Relaxed surfaces of LaCsTe4 (P4/nbm)

Miller indices refer to the conventional cell with roughly a = 7.1 Å, c = 9.7 Å. A slab's termination, or an adsorbate's site, needn't be the most stable one. Unless it was free, the lattice is the bulk crystal's, which may come from another functional.

A (001) slab (4 Cs, 4 La and 16 Te atoms), relaxed in r2SCAN:
24
Lattice="7.0663 0 0 0 7.0663 0 0 0 35.7339" pbc="T T F"
Cs 5.3 5.3 8.543
Te 4.32 0.77 11.092
Te 6.279 2.763 11.092
Te 2.763 4.32 11.092
Te 0.77 6.279 11.092
La 1.767 1.767 12.983
La 5.3 5.3 13.079
Te 6.315 0.806 14.969
Te 4.285 2.728 14.969
Te 0.806 4.285 14.969
Te 2.728 6.315 14.969
Cs 1.767 1.767 17.875
Cs 5.3 5.3 17.858
Te 4.339 0.751 20.765
Te 6.261 2.782 20.765
Te 2.782 4.339 20.765
Te 0.751 6.261 20.765
La 1.767 1.767 22.655
La 5.3 5.3 22.751
Te 6.296 0.787 24.641
Te 4.303 2.746 24.641
Te 0.787 4.303 24.641
Te 2.746 6.296 24.641
Cs 1.767 1.767 27.191

A (001) slab (4 Cs, 4 La and 16 Te atoms), relaxed in r2SCAN with the first 8 atoms held:
24
Lattice="7.0663 0 0 0 7.0663 0 0 0 32.8367" pbc="T T F"
La 1.767 1.767 13.028
La 5.3 5.3 13.028
Te 6.289 0.778 14.97
Te 4.311 2.755 14.97
Te 0.778 4.311 14.97
Te 2.755 6.289 14.97
Cs 1.767 1.767 17.867
Cs 5.3 5.3 17.867
Cs 1.767 1.767 8.445
Cs 5.3 5.3 8.445
Te 4.291 0.758 11.05
Te 6.309 2.775 11.05
Te 2.775 4.291 11.05
Te 0.758 6.309 11.05
Te 4.312 0.779 20.664
Te 6.287 2.754 20.664
Te 2.754 4.312 20.664
Te 0.779 6.287 20.664
La 1.767 1.767 22.682
La 5.3 5.3 22.682
Te 6.28 0.786 24.582
Te 4.319 2.747 24.582
Te 0.786 4.319 24.582
Te 2.747 6.28 24.582

A (111) slab (6 Cs, 6 La and 24 Te atoms), relaxed in r2SCAN with the first 14 atoms held:
36
Lattice="9.9932 0 0 4.9966 10.8908 0 0 0 29.6991" pbc="T T F"
Cs 4.997 9.459 12.63
Cs 9.993 9.459 12.63
Te 2.498 1.647 12.982
Te 3.897 5.739 13.52
Te 11.093 5.739 13.52
La 4.997 2.867 14.85
La 9.993 2.867 14.85
Te 7.495 5.097 14.763
Te 7.495 0.638 14.936
Te 6.096 10.887 16.179
Te 8.893 10.887 16.179
Te 2.498 4.088 16.717
Cs 4.997 7.167 17.069
Cs 9.993 7.167 17.069
Te 8.263 7.053 8.275
Te 7.591 4.386 8.458
Cs 8.172 0.115 8.621
Te 5.554 7.835 9.005
Te 12.412 7.3 9.886
Te 2.445 2.905 10.46
La 4.897 5.148 10.497
La 10.018 5.196 10.5
Te 6.103 2.243 11.699
Te 8.898 2.292 11.75
Te 7.454 6.39 12.267
Te 12.532 10.236 17.432
Te 6.091 3.443 17.949
Te 8.886 3.492 18.001
La 4.972 0.538 19.199
La 10.093 0.587 19.202
Te 2.551 2.83 19.239
Te 7.574 9.325 19.813
Te 4.439 8.79 20.694
Cs 6.818 5.619 21.078
Te 7.399 1.348 21.241
Te 11.724 9.572 21.424

A (113) slab (8 Cs, 8 La and 32 Te atoms), relaxed in r2SCAN with the first 20 atoms held:
48
Lattice="9.9932 0 0 4.9966 17.842 0 0 0 27.22" pbc="T T F"
Te 2.498 3.278 11.773
Te 3.897 13.642 11.979
Te 11.093 13.642 11.979
La 4.997 16.794 12.255
La 9.993 16.794 12.255
Te 6.096 2.104 12.531
Te 8.893 2.104 12.531
Te 7.495 12.467 12.737
Te 2.498 0.929 13.289
Cs 4.997 5.774 13.61
Cs 9.993 5.774 13.61
Te 12.492 10.619 13.931
Te 12.492 16.923 14.483
Te 6.096 9.444 14.689
Te 8.893 9.444 14.689
La 4.997 12.596 14.965
La 9.993 12.596 14.965
Te 6.096 15.748 15.241
Te 8.893 15.748 15.241
Te 2.498 8.269 15.447
Cs 5.059 14.702 8.193
Te 2.697 4.666 8.366
Te 7.576 1.31 8.47
Te 10.383 6.481 9.091
Te 1.094 0.222 9.318
Te 8.851 17.665 9.269
Te 7.543 7.479 9.409
La 4.885 2.869 9.6
La 9.982 3.351 9.658
Te 12.464 16.801 9.982
Te 7.159 5.045 10.664
Cs 10.017 9.991 10.945
Cs 5.027 9.939 11.041
Te 7.529 14.814 11.203
Te 12.457 14.575 16.017
Cs 9.962 1.608 16.179
Cs 4.973 1.556 16.275
Te 7.83 6.502 16.556
Te 7.523 12.589 17.238
La 5.008 8.197 17.562
La 10.105 8.678 17.62
Te 7.447 4.068 17.811
Te 3.902 11.326 17.902
Te 11.136 11.725 17.951
Te 4.607 5.066 18.129
Te 7.414 10.237 18.75
Te 2.3 6.882 18.854
Cs 4.934 14.688 19.027

A (310) slab (10 Cs, 10 La and 40 Te atoms), relaxed in r2SCAN:
60
Lattice="9.6769 0 0 0 22.3455 0 0 0 26.3019" pbc="T T F"
Te 0.631 6.293 7.693
Te 9.046 17.466 7.693
Te 7.948 0.713 8.325
Te 1.729 11.885 8.325
Te 7.727 6.093 8.6
Te 1.95 17.266 8.6
Cs 4.889 3.006 8.688
Cs 4.788 14.179 8.688
La 9.504 3.398 9.11
La 0.173 14.571 9.11
Te 7.662 9.884 9.222
Te 2.015 21.057 9.222
Te 1.975 1.259 10.356
Te 7.702 12.432 10.356
Te 1.932 5.097 10.793
La 9.558 7.801 10.85
Cs 4.751 7.955 10.765
Te 1.816 10.645 10.828
Te 7.745 16.269 10.793
La 0.119 18.974 10.85
Cs 4.926 19.127 10.765
Te 7.861 21.818 10.828
Te 7.644 3.18 11.671
Te 2.033 14.353 11.671
Te 7.727 5.734 12.79
Te 1.95 16.907 12.79
Te 7.631 9.491 12.926
Te 2.046 20.664 12.926
La 0.127 1.117 13.151
Cs 4.79 1.117 13.151
Cs 4.887 12.29 13.151
La 9.55 12.29 13.151
Te 2.046 3.916 13.376
Te 7.631 15.089 13.376
Te 1.95 7.673 13.512
Te 7.727 18.846 13.512
Te 2.033 10.227 14.631
Te 7.644 21.4 14.631
Te 7.861 2.762 15.474
Cs 4.926 5.453 15.537
La 0.119 5.606 15.452
Te 7.745 8.311 15.509
Te 1.816 13.935 15.474
Cs 4.751 16.625 15.537
La 9.558 16.779 15.452
Te 1.932 19.483 15.509
Te 1.975 0.976 15.946
Te 7.702 12.148 15.946
Te 2.015 3.523 17.08
Te 7.662 14.696 17.08
La 0.173 10.009 17.192
La 9.504 21.182 17.192
Cs 4.788 10.401 17.614
Cs 4.889 21.574 17.614
Te 1.95 7.314 17.702
Te 7.727 18.487 17.702
Te 7.948 1.522 17.977
Te 1.729 12.695 17.977
Te 9.046 7.114 18.609
Te 0.631 18.287 18.609
